Relaxed surfaces of Fe3BO6 (Pnma)

Miller indices refer to the conventional cell with roughly a = 10.0 Å, b = 8.5 Å, c = 4.5 Å. A slab's termination, or an adsorbate's site, needn't be the most stable one. Unless it was free, the lattice is the bulk crystal's, which may come from another functional.

A (211) slab (12 B, 36 Fe and 72 O atoms), relaxed in r2SCAN:
120
Lattice="9.6072 0 0 4.1604 12.7552 0 0 0 23.7316" pbc="T T F"
O 2.668 8.071 7.21
O 7.852 8.118 7.526
O 11.34 5.789 7.672
Fe 12.655 9.835 7.674
O 3.908 11.766 7.74
O 9.091 3.903 7.916
O 10.869 10.287 7.911
Fe 9.367 9.03 8.035
Fe 5.829 12.205 7.998
O 5.741 6.819 8.073
B 11.708 7.143 8.087
O 3.288 0.591 8.179
Fe 3.478 2.493 8.331
O 4.237 4.203 8.316
Fe 9.516 5.576 8.379
B 7.046 7.395 8.417
O 6.505 10.656 8.378
O 8.284 1.104 8.591
O 10.39 7.616 8.735
Fe 5.884 4.979 8.812
Fe 9.629 2.543 8.927
O 1.84 3.073 8.861
B 13.128 12.583 8.925
O 7.774 6.162 8.979
O 4.05 9.383 9.131
O 9.663 12.72 9.1
Fe 2.592 4.893 9.289
O 0.722 0.359 9.429
B 4.14 0.386 9.44
Fe 6.584 1.551 9.359
O 2.941 6.848 9.379
O 6.713 3.436 9.473
Fe 4.688 7.644 9.619
O 8.906 9.994 9.57
Fe 10.508 11.067 9.629
O 6.694 8.199 9.726
O 4.38 1.83 9.898
Fe 7.112 10.114 9.976
O 12.423 11.816 9.958
O 10.332 5.305 10.215
O 7.64 12.351 10.443
O 5.483 5.788 10.579
Fe 10.825 7.523 10.702
O 9.304 3.138 10.761
Fe 7.464 6.715 10.911
O 11.351 9.445 10.901
Fe 3.732 10.017 10.892
O 3.456 4.49 11.107
Fe 1.582 0.13 11.168
O 7.053 1.403 11.158
B 9.626 4.532 11.196
O 9.066 7.714 11.227
O 5.494 10.835 11.241
Fe 7.308 3.291 11.417
O 4.329 8.297 11.444
O 2.123 1.907 11.601
B 4.786 5.025 11.581
O 8.281 5.068 11.605
Fe 3.856 2.497 11.729
O 10.317 11.413 11.701
O 5.531 3.798 12.03
Fe 11.992 12.713 12.003
O 9.564 0.548 12.13
O 7.567 10.143 12.126
B 11.062 10.185 12.151
O 11.519 6.913 12.288
Fe 8.54 11.919 12.315
O 10.354 4.375 12.491
O 6.781 7.496 12.505
B 6.222 10.678 12.535
O 4.634 1.052 12.573
Fe 10.105 2.325 12.563
O 12.392 10.72 12.625
Fe 2.508 5.193 12.84
O 4.497 5.765 12.831
Fe 8.384 8.496 12.82
Fe 5.022 7.688 13.03
O 6.543 12.073 12.971
O 10.365 9.422 13.153
O 8.208 2.859 13.288
O 5.515 9.905 13.517
O 7.308 0.625 13.834
O 3.424 3.394 13.774
Fe 8.735 5.097 13.756
O 9.154 7.011 14.006
Fe 5.34 4.143 14.102
Fe 11.159 7.566 14.113
O 6.942 5.216 14.161
O 1.358 2.096 14.302
B 7.547 2.069 14.292
O 9.135 11.774 14.259
Fe 5.103 0.904 14.373
O 3.3 8.362 14.352
Fe 3.649 10.317 14.443
O 6.184 2.49 14.632
O 2.191 5.827 14.601
B 2.72 2.627 14.807
O 8.074 9.048 14.753
Fe 6.219 12.668 14.805
Fe 9.964 10.232 14.92
O 4.401 12.137 14.871
O 5.457 7.595 14.997
O 3.404 1.351 15.14
B 8.801 7.815 15.315
O 9.343 4.554 15.353
Fe 6.332 9.635 15.353
O 11.611 11.008 15.415
Fe 12.37 12.717 15.4
O 8.4 1.864 15.553
B 4.14 8.067 15.644
Fe 10.019 3.005 15.734
Fe 6.481 6.181 15.696
O 10.107 8.391 15.659
O 4.979 4.923 15.821
O 6.757 11.307 15.816
O 2.333 3.444 15.992
Fe 3.193 5.375 16.058
O 4.508 9.422 16.059
O 7.996 7.093 16.206
O 3.573 7.139 16.522

A (211) slab with H added as an adsorbate (12 B, 36 Fe, 1 H and 72 O atoms, net moment 1 μB), relaxed in r2SCAN with the first 79 atoms held:
121
Lattice="9.6072 0 0 4.1604 12.7552 0 0 0 23.7316" pbc="T T F"
O 2.668 8.071 5.96
O 7.852 8.118 6.276
O 11.34 5.789 6.422
Fe 12.655 9.835 6.424
O 3.908 11.766 6.49
O 9.091 3.903 6.666
O 10.869 10.287 6.661
Fe 5.829 12.205 6.748
O 5.741 6.819 6.823
B 11.708 7.143 6.837
Fe 9.367 9.03 6.785
O 3.288 0.591 6.929
Fe 3.478 2.493 7.081
O 4.237 4.203 7.066
Fe 9.516 5.576 7.129
O 6.505 10.656 7.128
B 7.046 7.395 7.167
O 8.284 1.104 7.341
O 10.39 7.616 7.485
O 1.84 3.073 7.611
Fe 5.884 4.979 7.562
Fe 9.629 2.543 7.677
O 7.774 6.162 7.729
B 13.128 12.583 7.675
O 9.663 12.72 7.85
O 4.05 9.383 7.881
Fe 2.592 4.893 8.039
Fe 6.584 1.551 8.109
O 2.941 6.848 8.129
O 0.722 0.359 8.179
B 4.14 0.386 8.19
O 6.713 3.436 8.223
O 8.906 9.994 8.32
Fe 4.688 7.644 8.369
Fe 10.508 11.067 8.379
O 6.694 8.199 8.476
O 4.38 1.83 8.648
Fe 7.112 10.114 8.726
O 12.423 11.816 8.708
O 10.332 5.305 8.965
O 7.64 12.351 9.193
O 5.483 5.788 9.329
O 9.304 3.138 9.511
Fe 10.825 7.523 9.452
Fe 3.732 10.017 9.642
Fe 7.464 6.715 9.661
O 11.351 9.445 9.651
Fe 1.582 0.13 9.918
O 7.053 1.403 9.908
O 3.456 4.49 9.857
B 9.626 4.532 9.946
O 9.066 7.714 9.977
O 5.494 10.835 9.991
Fe 7.308 3.291 10.167
O 4.329 8.297 10.194
B 4.786 5.025 10.331
O 2.123 1.907 10.351
O 8.281 5.068 10.355
Fe 3.856 2.497 10.479
O 10.317 11.413 10.451
O 5.531 3.798 10.78
Fe 11.992 12.713 10.753
O 9.564 0.548 10.88
O 7.567 10.143 10.876
B 11.062 10.185 10.901
O 11.519 6.913 11.038
Fe 8.54 11.919 11.065
O 10.354 4.375 11.241
O 4.634 1.052 11.323
Fe 10.105 2.325 11.313
O 6.781 7.496 11.255
B 6.222 10.678 11.285
O 12.392 10.72 11.375
Fe 2.508 5.193 11.59
O 4.497 5.765 11.581
Fe 8.384 8.496 11.57
O 6.543 12.073 11.721
Fe 5.022 7.688 11.78
O 10.365 9.422 11.903
O 8.205 2.858 12.031
O 5.535 9.893 12.265
Fe 8.745 5.084 12.506
O 7.277 0.626 12.575
O 3.425 3.416 12.555
Fe 5.354 4.138 12.841
O 9.164 6.993 12.75
Fe 11.172 7.6 12.834
O 6.947 5.211 12.93
O 1.372 2.111 13.041
B 7.55 2.057 13.045
O 9.14 11.765 12.993
Fe 5.14 0.889 13.109
O 3.322 8.365 13.103
Fe 3.632 10.462 13.201
O 6.182 2.505 13.384
O 2.206 5.844 13.357
B 2.721 2.592 13.545
O 8.104 9.016 13.522
Fe 6.268 12.628 13.59
Fe 9.949 10.224 13.692
O 5.426 7.564 13.783
O 4.48 12.168 13.768
O 3.421 1.347 13.88
O 9.375 4.538 14.096
B 8.826 7.779 14.064
Fe 6.347 9.651 14.09
Fe 12.349 12.631 14.129
O 8.391 1.854 14.275
B 4.172 8.154 14.314
O 11.559 10.936 14.263
O 10.143 8.329 14.426
Fe 9.97 2.948 14.461
Fe 6.49 6.166 14.463
O 4.953 4.95 14.587
O 6.862 11.275 14.594
Fe 3.14 5.168 14.74
O 2.326 3.399 14.771
O 4.529 9.446 14.81
O 8.013 7.055 14.96
O 3.525 7.221 15.321
H 2.78 7.697 15.712

A (211) slab with H added as an adsorbate (12 B, 36 Fe, 1 H and 72 O atoms, net moment 1 μB), relaxed in r2SCAN with the first 79 atoms held:
121
Lattice="9.6072 0 0 4.1604 12.7552 0 0 0 23.7316" pbc="T T F"
O 2.668 8.071 5.96
O 7.852 8.118 6.276
O 11.34 5.789 6.422
Fe 12.655 9.835 6.424
O 3.908 11.766 6.49
O 9.091 3.903 6.666
O 10.869 10.287 6.661
Fe 5.829 12.205 6.748
O 5.741 6.819 6.823
B 11.708 7.143 6.837
Fe 9.367 9.03 6.785
O 3.288 0.591 6.929
Fe 3.478 2.493 7.081
O 4.237 4.203 7.066
Fe 9.516 5.576 7.129
O 6.505 10.656 7.128
B 7.046 7.395 7.167
O 8.284 1.104 7.341
O 10.39 7.616 7.485
O 1.84 3.073 7.611
Fe 5.884 4.979 7.562
Fe 9.629 2.543 7.677
O 7.774 6.162 7.729
B 13.128 12.583 7.675
O 9.663 12.72 7.85
O 4.05 9.383 7.881
Fe 2.592 4.893 8.039
Fe 6.584 1.551 8.109
O 2.941 6.848 8.129
O 0.722 0.359 8.179
B 4.14 0.386 8.19
O 6.713 3.436 8.223
O 8.906 9.994 8.32
Fe 4.688 7.644 8.369
Fe 10.508 11.067 8.379
O 6.694 8.199 8.476
O 4.38 1.83 8.648
Fe 7.112 10.114 8.726
O 12.423 11.816 8.708
O 10.332 5.305 8.965
O 7.64 12.351 9.193
O 5.483 5.788 9.329
O 9.304 3.138 9.511
Fe 10.825 7.523 9.452
Fe 3.732 10.017 9.642
Fe 7.464 6.715 9.661
O 11.351 9.445 9.651
Fe 1.582 0.13 9.918
O 7.053 1.403 9.908
O 3.456 4.49 9.857
B 9.626 4.532 9.946
O 9.066 7.714 9.977
O 5.494 10.835 9.991
Fe 7.308 3.291 10.167
O 4.329 8.297 10.194
B 4.786 5.025 10.331
O 2.123 1.907 10.351
O 8.281 5.068 10.355
Fe 3.856 2.497 10.479
O 10.317 11.413 10.451
O 5.531 3.798 10.78
Fe 11.992 12.713 10.753
O 9.564 0.548 10.88
O 7.567 10.143 10.876
B 11.062 10.185 10.901
O 11.519 6.913 11.038
Fe 8.54 11.919 11.065
O 10.354 4.375 11.241
O 4.634 1.052 11.323
Fe 10.105 2.325 11.313
O 6.781 7.496 11.255
B 6.222 10.678 11.285
O 12.392 10.72 11.375
Fe 2.508 5.193 11.59
O 4.497 5.765 11.581
Fe 8.384 8.496 11.57
O 6.543 12.073 11.721
Fe 5.022 7.688 11.78
O 10.365 9.422 11.903
O 8.208 2.865 12.032
O 5.537 9.886 12.261
O 3.431 3.406 12.528
Fe 8.736 5.059 12.517
O 7.286 0.626 12.575
Fe 5.344 4.133 12.841
O 9.176 7.021 12.798
Fe 11.22 7.569 12.778
O 6.942 5.219 12.912
O 1.366 2.13 13.038
O 9.116 11.808 12.982
Fe 5.117 0.939 13.116
B 7.567 2.056 13.052
O 3.322 8.344 13.083
Fe 3.624 10.429 13.224
O 2.169 5.823 13.342
O 6.196 2.507 13.391
B 2.715 2.632 13.556
O 8.162 9.022 13.569
Fe 9.902 10.304 13.646
Fe 6.265 12.623 13.595
O 5.466 7.588 13.77
O 4.478 12.146 13.77
O 3.406 1.36 13.891
O 9.344 4.547 14.117
B 8.752 7.733 14.067
Fe 6.302 9.612 14.098
Fe 12.353 12.627 14.122
O 8.413 1.852 14.27
O 11.52 10.935 14.253
B 4.114 8.079 14.379
Fe 10 2.975 14.476
Fe 6.449 6.151 14.453
O 10.148 8.296 14.537
O 4.964 4.92 14.573
O 6.853 11.24 14.569
O 2.33 3.451 14.747
Fe 3.176 5.353 14.791
O 4.493 9.412 14.82
O 7.993 7.035 14.986
O 3.504 7.145 15.252
H 10.541 8.021 15.375
